Relaxed surfaces of GaCr3 (Fm-3m)

Miller indices refer to the conventional cell with roughly a = 6.0 Å. A slab's termination, or an adsorbate's site, needn't be the most stable one. Unless it was free, the lattice is the bulk crystal's, which may come from another functional.

A (110) slab (15 Cr and 5 Ga atoms, net moment 18.2 μB), relaxed in r2SCAN:
20
Lattice="4.2489 0 0 0 6.0088 0 0 0 22.7778" pbc="T T F"
Ga 0 0 7.067
Cr 2.124 1.483 7.083
Cr 2.124 4.526 7.083
Cr 0 3.004 7.228
Cr 2.124 0 9.233
Ga 2.124 3.004 9.239
Cr 0 1.494 9.263
Cr 0 4.515 9.263
Ga 0 0 11.389
Cr 2.124 1.504 11.389
Cr 0 3.004 11.389
Cr 2.124 4.504 11.389
Cr 2.124 0 13.545
Cr 0 1.494 13.515
Ga 2.124 3.004 13.539
Cr 0 4.515 13.515
Cr 0 3.004 15.55
Ga 0 0 15.711
Cr 2.124 1.483 15.695
Cr 2.124 4.526 15.695

A (100) slab (12 Cr and 4 Ga atoms, net moment 13.4 μB), relaxed in r2SCAN with the first 8 atoms held:
16
Lattice="4.2489 0 0 0 4.2489 0 0 0 24.7954" pbc="T T F"
Cr 0 0 10.144
Ga 2.124 2.124 10.144
Cr 2.124 0 11.647
Cr 0 2.124 11.647
Ga 0 0 13.149
Cr 2.124 2.124 13.149
Cr 2.124 0 14.651
Cr 0 2.124 14.651
Ga 0 0 7.193
Cr 2.124 2.124 7.225
Cr 2.124 0 8.611
Cr 0 2.124 8.611
Cr 0 0 16.167
Ga 2.124 2.124 16.22
Cr 2.124 0 17.786
Cr 0 2.124 17.786

A (210) slab (48 Cr and 16 Ga atoms, net moment 56.7 μB), relaxed in r2SCAN:
64
Lattice="6.0088 0 0 0 13.4361 0 0 0 25.0289" pbc="T T F"
Ga 0 0.156 7.168
Cr 3.004 0.176 7.197
Cr 1.474 11.528 7.697
Cr 4.534 11.528 7.697
Cr 1.531 4.82 7.764
Cr 4.478 4.82 7.764
Ga 3.004 2.742 8.44
Ga 0 9.455 8.38
Cr 0 2.735 8.52
Cr 3.004 9.499 8.517
Cr 1.503 0.744 9.147
Cr 4.506 0.744 9.147
Cr 1.504 7.414 9.064
Cr 4.505 7.414 9.064
Ga 0 5.389 9.811
Cr 0 12.119 9.793
Ga 3.004 12.122 9.774
Cr 3.004 5.354 9.866
Cr 1.501 3.362 10.516
Cr 4.507 3.362 10.516
Cr 1.502 10.09 10.463
Cr 4.507 10.09 10.463
Ga 3.004 8.042 11.12
Cr 0 8.066 11.138
Ga 0 1.35 11.191
Cr 3.004 1.352 11.171
Cr 1.505 12.767 11.818
Cr 4.503 12.767 11.818
Cr 1.495 6.043 11.868
Cr 4.514 6.043 11.868
Cr 0 4.03 12.53
Ga 3.004 4.032 12.534
Ga 0 10.748 12.495
Cr 3.004 10.749 12.499
Cr 1.499 2.013 13.211
Cr 4.51 2.013 13.211
Cr 1.509 8.737 13.161
Cr 4.499 8.737 13.161
Ga 3.004 13.429 13.838
Ga 0 6.737 13.909
Cr 3.004 6.713 13.891
Cr 0 13.427 13.858
Cr 1.503 11.418 14.513
Cr 4.506 11.418 14.513
Cr 1.503 4.69 14.566
Cr 4.506 4.69 14.566
Cr 3.004 2.66 15.236
Cr 0 9.425 15.163
Ga 3.004 9.391 15.218
Ga 0 2.658 15.254
Cr 1.501 0.599 15.882
Cr 4.507 0.599 15.882
Cr 1.501 7.366 15.965
Cr 4.508 7.366 15.965
Cr 0 5.281 16.512
Cr 3.004 12.045 16.509
Ga 3.004 5.325 16.649
Ga 0 12.038 16.589
Cr 1.53 3.252 17.332
Cr 4.479 3.252 17.332
Cr 1.474 9.959 17.265
Cr 4.535 9.959 17.265
Cr 0 1.168 17.832
Ga 3.004 1.188 17.861

A (331) slab (48 Cr and 16 Ga atoms, net moment 55.8 μB), relaxed in r2SCAN:
64
Lattice="4.2489 0 0 0 18.5204 0 0 0 25.3081" pbc="T T F"
Ga 0 18.444 7.173
Cr 2.124 17.009 7.434
Cr 0 8.044 7.471
Cr 2.124 6.335 7.92
Cr 0 15.58 7.95
Cr 2.124 14.067 8.142
Cr 0 4.846 8.158
Ga 2.124 3.368 8.459
Ga 0 12.625 8.492
Cr 2.124 11.117 8.744
Cr 0 1.922 8.832
Cr 2.124 0.477 9.13
Cr 0 9.768 9.367
Cr 2.124 8.33 9.466
Cr 0 17.537 9.565
Ga 0 6.854 9.874
Ga 2.124 16.057 9.889
Cr 2.124 5.377 10.226
Cr 0 14.594 10.259
Cr 0 3.905 10.557
Cr 2.124 13.124 10.552
Cr 2.124 2.439 10.912
Cr 0 11.706 10.95
Ga 2.124 10.236 11.24
Ga 0 0.983 11.263
Cr 0 8.769 11.641
Cr 2.124 18.031 11.61
Cr 2.124 7.323 11.944
Cr 0 16.56 11.965
Cr 0 5.858 12.301
Cr 2.124 15.098 12.314
Ga 2.124 4.39 12.625
Ga 0 13.643 12.683
Cr 0 2.936 12.995
Cr 2.124 12.175 13.007
Cr 2.124 1.473 13.343
Cr 0 10.71 13.364
Cr 0 0.002 13.699
Cr 2.124 9.264 13.667
Ga 2.124 17.05 14.045
Ga 0 7.797 14.069
Cr 2.124 6.327 14.358
Cr 0 15.594 14.396
Cr 0 4.909 14.757
Cr 2.124 14.128 14.751
Cr 2.124 3.439 15.049
Cr 0 12.657 15.082
Ga 0 1.977 15.419
Ga 2.124 11.179 15.435
Cr 2.124 0.496 15.744
Cr 0 9.703 15.842
Cr 2.124 8.265 15.941
Cr 0 17.556 16.178
Cr 2.124 16.111 16.476
Cr 0 6.916 16.564
Ga 2.124 5.408 16.816
Ga 0 14.665 16.85
Cr 0 3.966 17.166
Cr 2.124 13.187 17.15
Cr 2.124 2.453 17.358
Cr 0 11.698 17.388
Cr 2.124 9.989 17.837
Cr 0 1.024 17.874
Ga 2.124 18.109 18.135
